Relaxed structures: I4/mmm RbAgO(110) on C2/c Ta2O5(100)

2 cells of RbAgO(110) on 3 of Ta2O5(100), with [001] along [001]; the film is strained by +3.0% and −4.1% in the plane and +0.4% along its normal. The learned potential PET-MAD placed the film on the substrate, for up to three pairs of terminations. DFT then relaxed up to 6 Å on each side of the interface, with the rest of the substrate held and the rest of the film rigid, and the same atoms of each slab alone.

The interface (24 Ag, 114 O, 24 Rb and 36 Ta atoms), relaxed in r2SCAN+rVV10:
198
Lattice="0 5.5109 0 -14.5134 0 0 0 0 51.2" pbc="T T F"
O -9.824 2.388 6.675
O -4.986 2.388 6.675
O -0.148 2.388 6.675
O -14.376 5.141 6.677
O -9.538 5.141 6.677
O -4.7 5.141 6.677
Ta -10.759 0.892 7.483
Ta -5.921 0.892 7.483
Ta -1.083 0.892 7.483
O -12.244 2.119 7.49
O -7.406 2.119 7.49
O -2.568 2.119 7.49
Ta -13.44 3.646 7.484
Ta -8.602 3.646 7.484
Ta -3.764 3.646 7.484
O -11.958 4.876 7.489
O -7.12 4.876 7.489
O -2.282 4.876 7.489
O -10.171 0.986 9.278
O -5.333 0.986 9.278
O -0.495 0.986 9.278
O -14.022 3.737 9.28
O -9.184 3.737 9.28
O -4.346 3.737 9.28
O -12.374 0.108 10.618
O -7.536 0.108 10.618
O -2.699 0.108 10.618
O -11.815 2.864 10.617
O -6.977 2.864 10.617
O -2.139 2.864 10.617
Ta -10.869 1.339 11.012
Ta -6.031 1.339 11.012
Ta -1.193 1.339 11.012
Ta -13.318 4.095 11.012
Ta -8.48 4.095 11.012
Ta -3.643 4.095 11.012
O -14.166 2.291 11.826
O -9.328 2.291 11.826
O -4.49 2.291 11.826
O -10.023 5.046 11.826
O -5.186 5.046 11.826
O -0.348 5.046 11.826
O -11.747 1.221 12.93
O -6.909 1.221 12.93
O -2.071 1.221 12.93
O -12.442 3.976 12.93
O -7.604 3.976 12.93
O -2.767 3.976 12.93
Ta -13.282 2.188 13.748
Ta -8.444 2.188 13.748
Ta -3.607 2.188 13.748
Ta -10.907 4.943 13.748
Ta -6.069 4.943 13.748
Ta -1.231 4.943 13.748
O -14.24 0.659 14.133
O -9.402 0.659 14.133
O -4.565 0.659 14.133
O -9.949 3.414 14.133
O -5.111 3.414 14.133
O -0.273 3.414 14.133
O -12.554 2.548 15.478
O -7.716 2.548 15.478
O -2.879 2.548 15.478
O -11.635 5.304 15.478
O -6.797 5.304 15.478
O -1.959 5.304 15.478
O -9.949 1.682 16.823
O -5.111 1.682 16.823
O -0.273 1.682 16.823
O -14.24 4.437 16.823
O -9.402 4.437 16.823
O -4.565 4.437 16.823
Ta -10.907 0.153 17.209
Ta -6.069 0.153 17.209
Ta -1.231 0.153 17.209
Ta -13.282 2.908 17.209
Ta -8.444 2.908 17.209
Ta -3.607 2.908 17.209
O -12.442 1.12 18.026
O -7.604 1.12 18.026
O -2.767 1.12 18.026
O -11.747 3.876 18.026
O -6.909 3.876 18.026
O -2.071 3.876 18.026
O -5.183 0.021 19.126
O -10.02 0.07 19.136
O -0.355 0.057 19.149
O -14.157 2.813 19.149
O -9.331 2.776 19.125
O -4.494 2.825 19.136
Ta -3.628 0.994 19.847
Ta -10.885 3.75 19.847
Ta -13.338 1.018 20.005
Ta -8.499 1.024 20.025
Ta -6.014 3.78 20.025
Ta -1.175 3.774 20.005
O -11.787 2.228 20.346
O -7.01 2.265 20.321
O -7.502 5.021 20.321
O -2.726 4.983 20.347
O -2.145 2.231 20.364
O -12.368 4.986 20.364
O -4.536 1.362 21.494
O -9.977 4.117 21.494
O -13.979 1.455 21.711
O -0.532 4.21 21.71
O -9.003 1.284 21.861
O -5.51 4.04 21.861
O -11.858 0.446 22.982
O -2.653 3.2 22.981
Ta -3.679 1.572 23.128
Ta -10.832 4.327 23.128
O -2.166 0.51 23.426
O -12.346 3.266 23.426
Ta -13.314 1.525 23.555
Ta -1.197 4.28 23.554
Ta -8.606 1.438 23.76
O -7.229 2.732 23.782
Ta -5.906 4.194 23.759
O -7.282 5.488 23.78
O -4.602 0.082 24.038
O -9.911 2.837 24.038
O -0.243 2.732 24.113
O -14.268 5.488 24.112
O -4.656 2.683 24.312
O -9.855 5.437 24.314
O -12.821 1.51 25.678
O -1.69 4.264 25.678
O -8.558 1.458 25.927
O -5.953 4.215 25.927
Ag -10.75 1.485 25.957
Rb -1.456 1.451 25.996
Rb -13.055 4.211 25.997
Ag -3.761 4.242 25.957
Rb -8.625 4.157 26.15
Rb -5.886 1.407 26.15
Ag -12.899 1.458 27.766
Ag -1.612 4.193 27.765
Ag -8.783 1.398 27.959
Ag -5.728 4.177 27.96
O -12.975 1.42 29.82
O -1.535 4.136 29.819
Ag -10.922 1.399 29.925
Ag -3.588 4.153 29.925
O -8.869 1.376 29.996
O -5.641 4.172 29.997
Rb -5.947 1.424 30.103
Rb -1.307 1.38 30.102
Rb -8.564 4.135 30.102
Rb -13.203 4.179 30.103
Rb -13.2 1.425 32.718
Rb -8.566 1.38 32.717
Rb -1.31 4.136 32.717
Rb -5.943 4.181 32.718
O -5.684 1.433 32.903
Ag -3.627 1.405 32.881
O -1.567 1.373 32.902
O -8.824 4.128 32.902
O -12.941 4.188 32.903
Ag -10.883 4.161 32.881
Ag -5.702 1.432 34.945
Ag -1.556 1.37 34.946
Ag -8.813 4.125 34.946
Ag -12.959 4.188 34.945
O -5.686 1.432 36.989
Ag -3.629 1.406 37.01
O -1.57 1.377 36.989
O -8.827 4.132 36.989
O -12.943 4.187 36.989
Ag -10.886 4.162 37.01
Rb -13.203 1.424 37.176
Rb -8.564 1.38 37.175
Rb -1.307 4.135 37.175
Rb -5.947 4.179 37.176
Rb -5.943 1.425 39.791
Rb -1.31 1.38 39.79
Rb -8.566 4.136 39.79
Rb -13.2 4.181 39.791
O -12.941 1.433 39.975
Ag -10.883 1.405 39.954
O -8.824 1.373 39.975
O -1.567 4.128 39.975
O -5.684 4.188 39.975
Ag -3.627 4.161 39.954
Ag -12.964 1.432 42.02
Ag -8.81 1.388 42.019
Ag -1.553 4.144 42.019
Ag -5.708 4.187 42.02
O -12.95 1.421 44.065
Ag -10.89 1.418 44.083
O -8.829 1.409 44.061
O -5.693 4.177 44.065
Ag -3.633 4.174 44.083
O -1.572 4.164 44.061
Rb -6.047 1.419 44.447
Rb -1.216 1.409 44.435
Rb -13.304 4.174 44.447
Rb -8.472 4.165 44.435

The strained slab of I4/mmm RbAgO(110) alone (24 Ag, 24 O and 24 Rb atoms), relaxed in r2SCAN+rVV10:
72
Lattice="0 5.5109 0 -14.5134 0 0 0 0 32" pbc="T T F"
Rb -6.053 1.413 6.582
Rb -1.206 1.407 6.582
Rb -13.31 4.169 6.574
Rb -8.463 4.161 6.588
O -12.941 1.416 6.877
Ag -10.887 1.411 6.876
O -8.834 1.406 6.878
O -5.682 4.171 6.878
Ag -3.628 4.166 6.877
O -1.575 4.162 6.877
Ag -12.945 1.416 8.924
Ag -8.827 1.386 8.925
Ag -1.567 4.142 8.924
Ag -5.686 4.171 8.926
O -12.938 1.413 10.969
Ag -10.884 1.392 10.997
O -8.829 1.371 10.97
Ag -3.624 4.147 10.997
O -1.57 4.127 10.969
O -5.678 4.169 10.97
Rb -5.943 1.414 11.152
Rb -1.303 1.371 11.151
Rb -8.56 4.126 11.151
Rb -13.199 4.17 11.152
Rb -13.196 1.416 13.767
Rb -8.562 1.371 13.765
Rb -1.306 4.126 13.765
Rb -5.939 4.171 13.767
Ag -3.623 1.396 13.93
Ag -10.879 4.152 13.93
O -5.68 1.423 13.951
O -1.563 1.364 13.951
O -8.82 4.119 13.951
O -12.937 4.179 13.951
Ag -5.698 1.423 15.994
Ag -1.552 1.361 15.995
Ag -8.809 4.116 15.995
Ag -12.955 4.178 15.994
O -5.682 1.423 18.037
O -1.566 1.367 18.038
O -8.823 4.123 18.038
O -12.939 4.178 18.037
Ag -3.625 1.397 18.058
Ag -10.882 4.152 18.058
Rb -13.199 1.414 18.225
Rb -8.56 1.371 18.224
Rb -1.303 4.126 18.224
Rb -5.943 4.17 18.225
Rb -5.939 1.416 20.839
Rb -1.306 1.371 20.838
Rb -8.562 4.126 20.838
Rb -13.196 4.171 20.839
O -12.937 1.423 21.024
Ag -10.879 1.396 21.003
O -8.82 1.364 21.023
O -1.563 4.119 21.023
O -5.68 4.179 21.024
Ag -3.623 4.152 21.003
Ag -12.96 1.423 23.069
Ag -8.806 1.379 23.068
Ag -1.549 4.134 23.068
Ag -5.703 4.178 23.069
O -12.946 1.412 25.113
Ag -10.886 1.409 25.131
O -8.825 1.4 25.109
O -5.689 4.167 25.113
Ag -3.629 4.164 25.131
O -1.568 4.155 25.109
Rb -6.043 1.41 25.496
Rb -1.212 1.4 25.484
Rb -13.3 4.165 25.496
Rb -8.468 4.155 25.484
